Relaxed surfaces of Zr3HfZn2Re6 (P3m1)

Miller indices refer to the conventional cell with roughly a = 5.2 Å, c = 17.1 Å. A slab's termination, or an adsorbate's site, needn't be the most stable one. Unless it was free, the lattice is the bulk crystal's, which may come from another functional.

A (0001) slab (2 Hf, 12 Re, 4 Zn and 6 Zr atoms, net moment 1.1 μB), relaxed in r2SCAN with the first 12 atoms held:
24
Lattice="5.2446 0 0 -2.6223 4.5419 0 0 0 30.5598" pbc="T T F"
Re 0 1.558 11.799
Re -1.273 3.763 11.799
Re 1.273 3.763 11.799
Zr 2.622 1.514 13.45
Re 0 0 13.965
Hf 0 3.028 14.483
Re 1.348 0.778 16.132
Re 3.897 0.778 16.132
Re 2.622 2.986 16.132
Hf 0 3.028 17.726
Re 0 0 18.267
Zr 2.622 1.514 18.824
Zn 1.36 0.785 7.598
Zn 3.885 0.785 7.598
Zn 2.622 2.972 7.598
Zr 0 3.028 9.176
Re 0 0 9.64
Zr 2.622 1.514 10.257
Re 0 1.534 20.46
Re -1.294 3.775 20.46
Re 1.294 3.775 20.46
Zr 2.622 1.514 21.965
Zn 0 0 22.738
Zr 0 3.028 22.933
